Relaxed surfaces of Al7O2 (P-3m1)

Miller indices refer to the conventional cell with roughly a = 2.8 Å, c = 17.3 Å. A slab's termination, or an adsorbate's site, needn't be the most stable one. Unless it was free, the lattice is the bulk crystal's, which may come from another functional.

A (10-11) slab (35 Al and 10 O atoms), relaxed in r2SCAN+rVV10:
45
Lattice="2.8373 0 0 1.4186 17.4771 0 0 0 26.0934" pbc="T T F"
Al 2.837 14.113 6.988
O 2.837 15.997 7.246
Al 1.419 11.644 7.404
Al 2.837 9.204 7.887
Al 1.419 16.665 8.162
Al 1.419 6.829 8.376
Al 2.837 4.438 8.91
O 1.419 0.233 9.025
Al 1.419 2.121 9.422
Al 1.419 13.675 9.395
O 1.419 15.645 9.705
Al 2.837 11.238 9.842
Al 1.419 8.861 10.317
Al 2.837 16.5 10.618
Al 2.837 6.516 10.86
Al 1.419 4.162 11.387
O 1.419 17.341 11.566
Al 2.837 13.331 11.781
Al 2.837 1.779 11.904
O 2.837 15.272 12.088
Al 1.419 10.883 12.253
Al 2.837 8.537 12.759
Al 1.419 16.095 13.047
Al 1.419 6.176 13.334
Al 2.837 3.83 13.84
O 2.837 16.918 14.006
Al 1.419 12.935 14.19
Al 1.419 1.382 14.313
O 1.419 14.85 14.528
Al 2.837 10.552 14.706
Al 1.419 8.197 15.234
Al 2.837 15.69 15.476
Al 2.837 5.853 15.776
Al 1.419 3.476 16.252
O 1.419 16.546 16.388
Al 2.837 1.038 16.698
Al 2.837 12.593 16.671
O 2.837 14.481 17.069
Al 1.419 10.275 17.183
Al 2.837 7.884 17.717
Al 1.419 15.526 17.931
Al 1.419 5.509 18.206
Al 2.837 3.07 18.69
O 2.837 16.193 18.848
Al 1.419 0.601 19.105

A (0001) slab (7 Al and 2 O atoms), relaxed in r2SCAN+rVV10 with the first 3 atoms held:
9
Lattice="2.8373 0 0 -1.4186 2.4571 0 0 0 28.8988" pbc="T T F"
Al 0 1.638 12.797
Al 0 0 15.122
Al 1.419 0.819 17.393
Al 1.419 0.819 6.962
O 1.419 0.819 8.877
Al 0 0 9.871
O 0 1.638 10.827
Al 0 1.638 19.647
Al 0 0 21.943

A (01-17) slab (42 Al and 12 O atoms), relaxed in r2SCAN+rVV10 with the first 22 atoms held:
54
Lattice="2.8373 0 0 -1.4186 24.3978 0 0 0 24.2712" pbc="T T F"
Al 0 10.648 10.341
Al 1.419 23.483 10.286
O 1.419 4.733 10.445
Al 0 3.464 10.552
O 1.419 2.196 10.658
Al 0 7.844 10.818
Al 1.419 20.679 10.763
Al 1.419 17.914 11.202
Al 1.419 15.145 11.644
Al 1.419 0.817 12.028
Al 1.419 12.38 12.083
O 0 6.465 12.188
Al 1.419 5.197 12.294
O 0 3.928 12.401
Al 0 22.411 12.505
Al 1.419 9.576 12.56
Al 0 19.646 12.945
Al 0 16.878 13.387
Al 0 2.549 13.771
Al 0 14.112 13.826
O 1.419 8.198 13.931
Al 0 6.929 14.037
O 1.419 1.074 7.022
O 0 23.05 7.236
Al 1.419 24.291 7.224
Al 1.419 17.228 7.288
Al 0 4.38 7.377
Al 1.419 14.471 7.69
Al 1.419 11.745 8.094
Al 0 21.724 8.471
Al 1.419 8.994 8.589
O 0 3 8.676
Al 1.419 1.705 8.751
Al 0 19.026 8.878
O 0 0.452 9.042
Al 1.419 6.129 9.074
Al 0 16.197 9.476
Al 0 13.429 9.904
O 1.419 5.673 14.156
Al 1.419 24.149 14.27
Al 0 11.352 14.591
Al 1.419 21.408 14.702
Al 1.419 18.684 15.11
Al 1.419 4.251 15.524
Al 1.419 8.746 15.69
O 0 9.866 15.749
Al 1.419 15.906 15.65
O 0 7.427 15.938
Al 1.419 1.424 16.015
Al 1.419 13.232 16.071
Al 0 23.093 16.517
Al 0 20.398 16.921
Al 0 5.999 17.207
Al 0 17.673 17.285

A (01-14) slab (35 Al and 10 O atoms), relaxed in r2SCAN+rVV10:
45
Lattice="2.8373 0 0 0 19.9 0 0 0 23.9248" pbc="T T F"
Al 1.419 2.95 6.978
Al 1.419 5.908 7.284
O 1.419 18.663 7.443
Al 1.419 8.668 7.536
Al 1.419 11.412 7.741
Al 0 19.76 7.783
O 1.419 1.19 7.856
Al 1.419 14.275 8.068
Al 1.419 17.011 8.341
Al 0 4.206 9.114
Al 0 7.06 9.414
O 0 19.869 9.634
Al 0 9.817 9.681
Al 1.419 1.23 9.814
Al 0 12.58 9.917
O 0 2.473 10.032
Al 0 15.355 10.273
Al 0 18.145 10.555
Al 1.419 5.37 11.237
Al 1.419 8.198 11.527
O 1.419 1.184 11.721
Al 1.419 10.997 11.812
Al 0 2.427 11.962
Al 1.419 13.757 12.113
O 1.419 3.67 12.204
Al 1.419 16.556 12.398
Al 1.419 19.384 12.688
Al 0 6.609 13.37
Al 0 9.399 13.652
O 0 2.382 13.892
Al 0 12.174 14.008
Al 1.419 3.625 14.11
Al 0 14.937 14.244
O 0 4.885 14.291
Al 0 17.694 14.51
Al 0 0.648 14.811
Al 1.419 7.743 15.584
Al 1.419 10.479 15.857
O 1.419 3.665 16.068
Al 0 4.995 16.142
Al 1.419 13.342 16.184
Al 1.419 16.086 16.389
O 1.419 6.091 16.482
Al 1.419 18.846 16.641
Al 1.419 1.904 16.947

A (20-21) slab (63 Al and 18 O atoms), relaxed in r2SCAN+rVV10 with the first 32 atoms held:
81
Lattice="2.8373 0 0 1.4186 34.6941 0 0 0 26.3444" pbc="T T F"
O 1.419 17.826 11.321
Al 2.837 28.942 11.289
Al 2.837 7.031 11.375
Al 1.419 19.765 11.458
Al 2.837 34.172 11.66
Al 2.837 13.885 11.862
Al 1.419 26.619 11.945
Al 1.419 4.708 12.032
O 2.837 15.824 12
O 2.837 0.392 12.546
Al 1.419 11.508 12.514
Al 2.837 24.291 12.601
Al 2.837 2.331 12.684
Al 1.419 16.738 12.886
Al 2.837 31.145 13.087
Al 2.837 9.184 13.17
O 2.837 33.084 13.225
Al 1.419 21.968 13.257
Al 1.419 28.768 13.74
Al 1.419 6.857 13.826
O 2.837 17.652 13.772
Al 2.837 19.591 13.909
Al 1.419 33.998 14.111
Al 1.419 13.711 14.313
Al 2.837 26.445 14.396
Al 2.837 4.534 14.482
O 1.419 15.65 14.451
O 1.419 0.218 14.997
Al 2.837 11.334 14.965
Al 1.419 2.157 15.135
Al 1.419 24.117 15.052
Al 2.837 16.564 15.337
Al 2.837 14.257 7.017
O 2.837 16.148 7.114
Al 1.419 11.863 7.603
Al 1.419 16.882 7.987
Al 2.837 9.502 8.241
Al 2.837 31.572 8.192
O 2.837 33.463 8.331
O 2.837 17.962 8.78
Al 1.419 29.199 8.799
Al 1.419 7.16 8.903
Al 2.837 19.9 9.011
Al 1.419 34.189 9.201
Al 1.419 14.021 9.447
Al 2.837 26.841 9.449
Al 2.837 4.808 9.548
O 1.419 15.975 9.604
O 1.419 0.584 9.994
Al 2.837 11.654 10.073
Al 1.419 24.566 10.11
Al 1.419 2.507 10.227
Al 2.837 16.917 10.436
Al 1.419 9.342 10.713
Al 2.837 22.219 10.745
Al 1.419 31.292 10.66
O 1.419 33.267 10.813
Al 1.419 9.003 15.638
Al 1.419 30.972 15.551
Al 2.837 21.811 15.68
O 1.419 32.903 15.784
O 1.419 17.47 16.185
Al 2.837 28.64 16.219
Al 2.837 6.691 16.282
Al 1.419 19.445 16.332
Al 2.837 33.972 16.592
Al 2.837 13.544 16.768
Al 1.419 26.271 16.823
Al 1.419 4.354 16.861
O 2.837 15.462 17.015
Al 1.419 11.242 17.434
O 0 0.007 17.473
Al 2.837 23.965 17.516
Al 2.837 1.889 17.605
Al 1.419 16.558 17.8
Al 2.837 8.872 18.114
Al 1.419 21.582 18.159
Al 1.419 6.504 18.728
O 2.837 17.291 18.666
Al 2.837 19.185 18.791
Al 2.837 4.078 19.244

A (20-23) slab (63 Al and 18 O atoms), relaxed in r2SCAN+rVV10 with the first 33 atoms held:
81
Lattice="2.8373 0 0 1.4186 35.3834 0 0 0 26.3511" pbc="T T F"
Al 2.837 1.148 10.98
O 2.837 32.553 10.97
Al 2.837 25.816 11.21
Al 1.419 23.42 11.537
Al 2.837 12.704 11.766
O 1.419 16.683 11.776
Al 2.837 21.028 11.865
Al 1.419 33.336 11.974
Al 1.419 10.26 12.083
O 2.837 14.605 12.171
Al 1.419 18.584 12.181
Al 2.837 7.868 12.411
Al 1.419 5.473 12.738
Al 1.419 30.14 12.968
O 2.837 34.119 12.978
Al 2.837 3.081 13.066
Al 1.419 15.388 13.176
Al 2.837 27.696 13.285
Al 1.419 0.636 13.383
O 1.419 32.041 13.373
Al 1.419 25.304 13.613
Al 2.837 22.908 13.94
Al 1.419 12.192 14.17
O 2.837 16.171 14.18
Al 1.419 20.516 14.268
Al 2.837 32.824 14.377
Al 2.837 9.748 14.486
O 1.419 14.093 14.575
Al 2.837 18.072 14.585
Al 1.419 7.356 14.814
Al 2.837 4.961 15.142
Al 2.837 29.628 15.371
O 1.419 33.607 15.381
Al 2.837 13.885 6.976
O 2.837 15.703 7.389
Al 1.419 31.227 8.182
Al 1.419 16.289 8.362
Al 2.837 28.753 8.498
O 1.419 33.091 8.563
Al 1.419 26.289 8.818
Al 2.837 23.903 9.109
Al 1.419 13.124 9.333
O 2.837 17.253 9.283
Al 1.419 21.468 9.384
Al 2.837 33.696 9.523
Al 2.837 10.702 9.662
O 1.419 15.132 9.796
Al 2.837 19.109 9.788
Al 1.419 8.311 10.004
Al 2.837 5.957 10.333
O 1.419 34.662 10.468
Al 1.419 3.524 10.622
Al 2.837 30.626 10.58
Al 2.837 15.901 10.773
Al 1.419 28.194 10.916
Al 1.419 2.567 15.458
Al 2.837 14.861 15.577
Al 2.837 0.16 15.764
Al 1.419 27.288 15.751
O 2.837 31.497 15.895
Al 2.837 24.792 15.975
Al 1.419 22.415 16.334
O 1.419 15.651 16.544
Al 2.837 11.682 16.58
Al 2.837 20.035 16.673
Al 1.419 32.471 16.833
Al 1.419 9.307 16.942
Al 1.419 17.589 16.964
O 2.837 13.551 17.084
Al 2.837 6.859 17.231
Al 1.419 4.46 17.557
O 2.837 33.084 17.791
Al 2.837 2.012 17.895
Al 1.419 14.528 18.013
Al 2.837 26.569 18.082
Al 2.837 34.95 18.151
Al 1.419 24.213 18.432
Al 2.837 21.861 18.787
O 2.837 15.134 18.973
Al 1.419 19.439 19.099
Al 2.837 16.991 19.351

A (10-13) slab (35 Al and 10 O atoms), relaxed in r2SCAN+rVV10:
45
Lattice="2.8373 0 0 1.4186 18.8082 0 0 0 26.7571" pbc="T T F"
Al 2.837 12.716 7.022
O 2.837 14.427 7.764
Al 1.419 1.955 8.658
Al 2.837 4.314 8.779
Al 1.419 14.823 8.829
Al 1.419 6.67 8.931
Al 2.837 9.069 9.094
Al 1.419 11.532 9.191
O 2.837 15.593 9.917
O 1.419 13.416 10.019
Al 2.837 0.837 10.808
Al 2.837 17.285 10.811
Al 1.419 3.304 11.064
Al 2.837 13.996 11.126
Al 2.837 5.693 11.22
Al 1.419 8.116 11.354
Al 2.837 10.668 11.474
O 2.837 12.461 12.249
O 1.419 14.586 12.253
Al 1.419 16.358 13.058
Al 1.419 0.057 13.178
Al 2.837 2.436 13.267
Al 1.419 13.03 13.379
Al 1.419 4.816 13.49
Al 2.837 7.195 13.579
Al 1.419 9.703 13.699
O 1.419 11.474 14.504
O 2.837 13.599 14.508
Al 2.837 15.392 15.283
Al 1.419 17.945 15.403
Al 1.419 1.559 15.537
Al 2.837 12.064 15.631
Al 2.837 3.948 15.693
Al 1.419 6.415 15.949
Al 2.837 8.776 15.946
O 1.419 12.645 16.738
O 2.837 10.467 16.84
Al 1.419 14.528 17.566
Al 2.837 16.991 17.663
Al 2.837 0.582 17.826
Al 1.419 11.238 17.928
Al 1.419 2.938 17.978
Al 2.837 5.297 18.099
O 2.837 11.633 18.993
Al 2.837 13.344 19.735

A (10-12) slab (35 Al and 10 O atoms), relaxed in r2SCAN+rVV10 with the first 17 atoms held:
45
Lattice="2.8373 0 0 0 17.9878 0 0 0 26.5452" pbc="T T F"
Al 0 12.047 11.687
Al 1.419 9.587 11.84
Al 0 7.179 12.008
O 1.419 16.017 11.963
Al 1.419 4.767 12.174
O 0 13.917 12.218
Al 0 2.359 12.341
Al 1.419 17.886 12.494
Al 1.419 14.631 13.273
Al 1.419 11.376 14.051
Al 0 8.916 14.204
O 0 15.345 14.327
Al 1.419 6.508 14.371
Al 0 4.096 14.538
O 1.419 13.246 14.582
Al 1.419 1.687 14.705
Al 0 17.215 14.858
Al 0 13.534 6.994
O 0 15.322 7.52
Al 1.419 15.844 8.53
Al 1.419 12.622 9.295
Al 0 10.173 9.476
O 0 16.741 9.513
Al 1.419 7.747 9.645
Al 0 5.374 9.783
Al 1.419 2.946 9.9
O 1.419 14.591 9.884
Al 0 0.575 10.139
Al 0 15.302 10.911
Al 0 13.954 15.634
Al 0 10.751 16.407
O 1.419 14.683 16.644
Al 0 5.878 16.699
Al 1.419 8.389 16.654
Al 1.419 3.473 16.904
Al 0 1.072 17.077
O 0 12.559 17.075
Al 1.419 16.6 17.177
Al 1.419 13.488 18.053
Al 0 7.508 18.927
O 0 14.045 19.046
Al 1.419 5.134 19.123
Al 0 2.761 19.322
Al 1.419 0.339 19.452
Al 0 15.888 19.493

A (10-10) slab (35 Al and 10 O atoms), relaxed in r2SCAN+rVV10 with the first 15 atoms held:
45
Lattice="2.8373 0 0 0 17.3035 0 0 0 27.0248" pbc="T T F"
Al 0 7.514 11.874
Al 0 14.385 11.874
O 0 16.329 11.874
Al 1.419 0 12.693
Al 1.419 5.243 12.693
Al 1.419 12.06 12.693
O 0 0.975 13.512
Al 0 2.919 13.512
Al 0 9.789 13.512
Al 1.419 7.514 14.331
Al 1.419 14.385 14.331
O 1.419 16.329 14.331
Al 0 0 15.15
Al 0 5.243 15.15
Al 0 12.06 15.15
Al 0 14.434 7.015
O 0 16.32 6.974
Al 1.419 12.115 7.744
Al 1.419 17.114 7.797
O 0 0.938 8.508
Al 0 9.819 8.538
Al 0 2.89 8.567
Al 1.419 7.571 9.351
Al 1.419 14.366 9.456
O 1.419 16.323 9.474
Al 0 5.308 10.146
Al 0 0.021 10.237
Al 0 12.042 10.239
Al 1.419 2.952 11.022
Al 1.419 9.776 11.042
O 1.419 0.989 11.053
O 1.419 0.972 15.938
Al 1.419 2.94 15.972
Al 1.419 9.79 15.994
Al 0 7.517 16.795
Al 0 14.397 16.796
O 0 16.336 16.899
Al 1.419 5.241 17.535
Al 1.419 0.165 17.613
Al 1.419 12.138 17.64
O 0 0.951 18.441
Al 0 2.836 18.441
Al 0 9.81 18.458
Al 1.419 7.5 19.255
Al 0 5.123 19.935

A (01-11) slab (35 Al and 10 O atoms), relaxed in r2SCAN+rVV10:
45
Lattice="2.8373 0 0 -1.4186 17.4771 0 0 0 27.0421" pbc="T T F"
Al 0 12.092 7.127
O 0 16.374 7.994
Al 1.419 9.884 8.084
Al 0 14.527 8.277
Al 1.419 17.276 8.705
Al 1.419 2.952 9.016
Al 0 7.736 9.138
O 1.419 1.002 9.252
Al 1.419 12.304 9.532
Al 1.419 5.589 10.195
O 1.419 16.71 10.476
Al 0 10.162 10.555
Al 1.419 14.787 10.742
Al 1.419 0.343 11.094
Al 0 3.355 11.407
Al 1.419 8.021 11.612
O 0 1.415 11.749
Al 0 12.634 11.94
Al 0 5.871 12.681
O 0 17.08 12.863
Al 1.419 10.507 13.001
Al 0 15.155 13.177
Al 0 0.691 13.521
Al 1.419 3.704 13.865
Al 0 8.352 14.041
O 1.419 1.778 14.179
Al 1.419 12.988 14.361
Al 1.419 6.225 15.102
O 1.419 17.444 15.293
Al 0 10.838 15.43
Al 1.419 15.504 15.635
Al 1.419 1.039 15.948
Al 0 4.072 16.3
Al 1.419 8.696 16.487
O 0 2.149 16.566
Al 0 13.27 16.847
Al 0 6.555 17.51
O 1.419 0.38 17.79
Al 1.419 11.122 17.904
Al 0 15.907 18.026
Al 0 1.583 18.337
Al 1.419 4.332 18.765
O 1.419 2.485 19.048
Al 0 8.975 18.958
Al 1.419 6.766 19.915

A (10-10) slab (35 Al and 10 O atoms), relaxed in r2SCAN+rVV10:
45
Lattice="2.8373 0 0 0 17.3035 0 0 0 25.3867" pbc="T T F"
Al 0 14.564 6.947
O 0 16.464 6.945
Al 0 7.444 6.974
Al 1.419 12.168 7.67
Al 1.419 17.234 7.777
Al 1.419 5.189 7.876
Al 0 9.829 8.4
O 0 1.069 8.504
Al 0 2.978 8.674
Al 1.419 7.536 9.419
Al 1.419 14.434 9.374
O 1.419 16.421 9.439
Al 0 12.051 10.14
Al 0 0.081 10.235
Al 0 5.277 10.325
Al 1.419 9.776 10.942
O 1.419 1.039 11.069
Al 1.419 2.982 11.156
Al 0 14.394 11.786
O 0 16.36 11.848
Al 0 7.544 11.923
Al 1.419 12.016 12.602
Al 1.419 0 12.693
Al 1.419 5.288 12.785
O 0 0.944 13.538
Al 0 9.76 13.463
Al 0 2.909 13.6
Al 1.419 14.322 14.231
O 1.419 16.265 14.318
Al 1.419 7.527 14.445
Al 0 12.026 15.062
Al 0 5.253 15.247
Al 0 17.222 15.152
O 1.419 0.882 15.947
Al 1.419 2.87 16.013
Al 1.419 9.767 15.968
Al 0 14.325 16.712
O 0 16.235 16.883
Al 0 7.474 16.987
Al 1.419 12.115 17.511
Al 1.419 0.07 17.61
Al 1.419 5.136 17.717
O 0 0.84 18.441
Al 0 2.739 18.44
Al 0 9.86 18.413

A (20-23) slab (63 Al and 18 O atoms), relaxed in r2SCAN+rVV10 with the first 33 atoms held:
81
Lattice="2.8373 0 0 1.4186 35.3834 0 0 0 25.9462" pbc="T T F"
Al 2.837 15.9 10.772
Al 1.419 28.207 10.882
Al 2.837 1.148 10.98
O 2.837 32.553 10.97
Al 2.837 25.816 11.21
Al 1.419 23.42 11.537
Al 2.837 12.704 11.766
O 1.419 16.683 11.776
Al 2.837 21.028 11.865
Al 1.419 33.336 11.974
Al 1.419 10.26 12.083
O 2.837 14.605 12.171
Al 1.419 18.584 12.181
Al 2.837 7.868 12.411
Al 1.419 5.473 12.738
Al 1.419 30.14 12.968
O 2.837 34.119 12.978
Al 2.837 3.081 13.066
Al 1.419 15.388 13.176
Al 2.837 27.696 13.285
Al 1.419 0.636 13.383
O 1.419 32.041 13.373
Al 1.419 25.304 13.613
Al 2.837 22.908 13.94
Al 1.419 12.192 14.17
O 2.837 16.171 14.18
Al 1.419 20.516 14.268
Al 2.837 32.824 14.377
Al 2.837 9.748 14.486
O 1.419 14.093 14.575
Al 2.837 18.072 14.585
Al 1.419 7.356 14.814
Al 2.837 4.961 15.142
Al 2.837 13.789 6.982
Al 1.419 11.348 7.262
O 2.837 15.643 7.374
Al 2.837 8.914 7.582
Al 1.419 6.55 7.885
Al 1.419 31.302 8.173
Al 2.837 4.181 8.257
Al 1.419 16.247 8.336
Al 1.419 1.837 8.529
Al 2.837 28.825 8.466
O 1.419 33.132 8.59
Al 1.419 26.333 8.789
Al 2.837 23.941 9.116
O 2.837 17.218 9.267
Al 1.419 13.188 9.38
Al 1.419 21.492 9.425
Al 2.837 33.778 9.534
Al 2.837 10.759 9.694
O 1.419 15.114 9.802
Al 2.837 19.091 9.769
Al 1.419 8.364 10.008
Al 2.837 5.984 10.35
Al 2.837 30.655 10.583
O 1.419 34.654 10.559
Al 1.419 3.575 10.682
O 1.419 33.614 15.343
Al 2.837 29.64 15.381
Al 1.419 2.588 15.46
Al 2.837 14.831 15.635
Al 1.419 27.242 15.719
Al 2.837 0.163 15.768
O 2.837 31.512 15.885
Al 2.837 24.805 16.025
Al 1.419 22.434 16.359
Al 2.837 11.707 16.566
O 1.419 15.668 16.607
Al 2.837 19.987 16.702
Al 1.419 32.489 16.814
Al 1.419 9.348 16.917
O 2.837 13.482 16.943
Al 1.419 17.558 16.922
Al 2.837 6.901 17.246
Al 1.419 4.505 17.554
O 2.837 33.097 17.773
Al 2.837 2.053 17.881
Al 1.419 14.533 18.174
Al 2.837 34.957 18.154
O 2.837 14.873 19.047
